Relaxed structures: P63/mmc NbSe2(0001) on P63/mmc Re(10-10)

7 cells of NbSe2(0001) on 6 of Re(10-10), with [1-540] along [0001]; the film is strained by +3.9% and −3.0% in the plane and +0.1% along its normal. The learned potential PET-MAD placed the film on the substrate, for up to three pairs of terminations. DFT then relaxed up to 6 Å on each side of the interface, with the rest of the substrate held and the rest of the film rigid, and the same atoms of each slab alone.

The interface (14 Nb, 60 Re and 28 Se atoms), relaxed in r2SCAN+rVV10:
102
Lattice="0 8.8955 0 -8.253 -4.4478 0 0 0 35.84" pbc="T T F"
Re -8.252 -1.115 7.047
Re -5.501 -1.115 7.047
Re -2.75 -1.115 7.047
Re -8.252 3.332 7.047
Re -5.501 3.332 7.047
Re -2.75 3.332 7.047
Re -6.879 -3.338 7.69
Re -6.879 1.11 7.69
Re -4.128 1.11 7.69
Re -1.377 1.11 7.69
Re -4.128 5.558 7.69
Re -1.377 5.558 7.69
Re -6.878 -1.116 9.269
Re -4.127 -1.116 9.269
Re -6.878 3.332 9.269
Re -4.127 3.332 9.269
Re -1.376 3.332 9.269
Re -1.376 7.78 9.269
Re -5.502 1.11 10.081
Re -2.751 1.11 10.081
Re 0 1.11 10.081
Re -5.502 5.558 10.081
Re -2.751 5.558 10.081
Re 0 5.558 10.081
Re -5.502 -1.112 11.689
Re -2.751 -1.112 11.689
Re -5.502 3.336 11.689
Re -2.751 3.336 11.689
Re 0 3.336 11.689
Re 0 7.784 11.689
Re -6.875 -3.324 12.49
Re -6.886 1.099 12.498
Re -4.136 1.113 12.47
Re -1.365 1.114 12.471
Re -4.126 5.556 12.484
Re -1.372 5.555 12.493
Re -6.887 -1.108 14.088
Re -4.128 -1.123 14.079
Re -6.88 3.337 14.07
Re -4.125 3.343 14.091
Re -1.371 3.346 14.095
Re -1.374 7.775 14.089
Re -2.75 1.106 14.773
Re -8.244 -3.379 14.889
Re -5.525 1.137 14.858
Re -5.496 5.537 14.891
Re -2.745 5.559 14.903
Re -0.011 5.582 14.953
Re -5.467 -1.122 16.375
Re -2.733 -1.111 16.425
Re -8.241 3.323 16.432
Re -2.76 3.343 16.43
Re -5.516 3.358 16.421
Re -0.01 3.352 16.401
Re -4.11 1.119 17.065
Re -1.386 1.119 17.107
Re -6.894 -3.25 17.2
Re -6.827 0.997 17.249
Re -4.145 5.593 17.199
Re -1.413 5.547 17.318
Se -6.869 -1.198 19.03
Se -5.603 4.44 19.117
Se -8.016 2.08 19.188
Se -2.076 3.806 19.192
Se -3.209 7.081 19.153
Se -0.916 0.716 19.448
Se -4.422 1.365 19.438
Nb -5.189 -2.436 20.851
Nb -6.456 0.736 20.902
Nb -1.673 5.781 20.878
Nb -2.872 0.066 21.034
Nb -0.462 2.718 20.963
Nb -4.037 3.364 20.972
Nb -7.532 3.934 20.975
Se -6.746 -1.186 22.531
Se -0.89 0.742 22.615
Se -4.483 1.382 22.59
Se -8 1.988 22.551
Se -2.075 3.909 22.584
Se -5.614 4.588 22.576
Se -3.283 7.005 22.552
Se -7.29 -3.158 25.585
Se -4.933 -0.616 25.585
Se -2.575 1.926 25.585
Se -6.112 2.561 25.585
Se -0.216 4.467 25.585
Se -3.753 5.103 25.585
Se -1.395 7.644 25.585
Nb -5.34 -2.551 27.226
Nb -2.982 -0.01 27.226
Nb -6.519 0.626 27.226
Nb -0.624 2.532 27.226
Nb -4.161 3.167 27.226
Nb -7.698 3.803 27.226
Nb -1.803 5.709 27.226
Se -7.293 -3.162 28.887
Se -4.934 -0.621 28.887
Se -2.576 1.921 28.887
Se -6.114 2.556 28.887
Se -0.218 4.463 28.887
Se -3.756 5.098 28.887
Se -1.397 7.64 28.887

The strained slab of P63/mmc NbSe2(0001) alone (14 Nb and 28 Se atoms), relaxed in r2SCAN+rVV10:
42
Lattice="0 8.8955 0 -8.253 -4.4478 0 0 0 23.04" pbc="T T F"
Se -6.772 -1.124 6.702
Se -0.879 0.783 6.703
Se -4.417 1.419 6.705
Se -7.954 2.055 6.704
Se -2.057 3.958 6.701
Se -5.595 4.594 6.701
Se -3.236 7.137 6.704
Nb -5.169 -2.369 8.371
Nb -2.812 0.178 8.371
Nb -6.353 0.81 8.37
Nb -0.452 2.72 8.371
Nb -3.989 3.358 8.371
Nb -7.527 3.992 8.371
Nb -1.633 5.89 8.371
Se -6.766 -1.118 10.02
Se -0.872 0.79 10.02
Se -4.411 1.425 10.018
Se -7.947 2.061 10.019
Se -2.051 3.964 10.022
Se -5.588 4.601 10.022
Se -3.23 7.143 10.019
Se -7.205 -3.085 12.986
Se -4.847 -0.543 12.986
Se -2.489 1.998 12.986
Se -6.026 2.634 12.986
Se -0.131 4.54 12.986
Se -3.668 5.175 12.986
Se -1.31 7.717 12.986
Nb -5.254 -2.479 14.627
Nb -2.896 0.063 14.627
Nb -6.433 0.698 14.627
Nb -0.538 2.604 14.627
Nb -4.075 3.24 14.627
Nb -7.612 3.875 14.627
Nb -1.717 5.781 14.627
Se -7.207 -3.09 16.288
Se -4.849 -0.548 16.288
Se -2.491 1.994 16.288
Se -6.028 2.629 16.288
Se -0.133 4.535 16.288
Se -3.67 5.17 16.288
Se -1.312 7.712 16.288
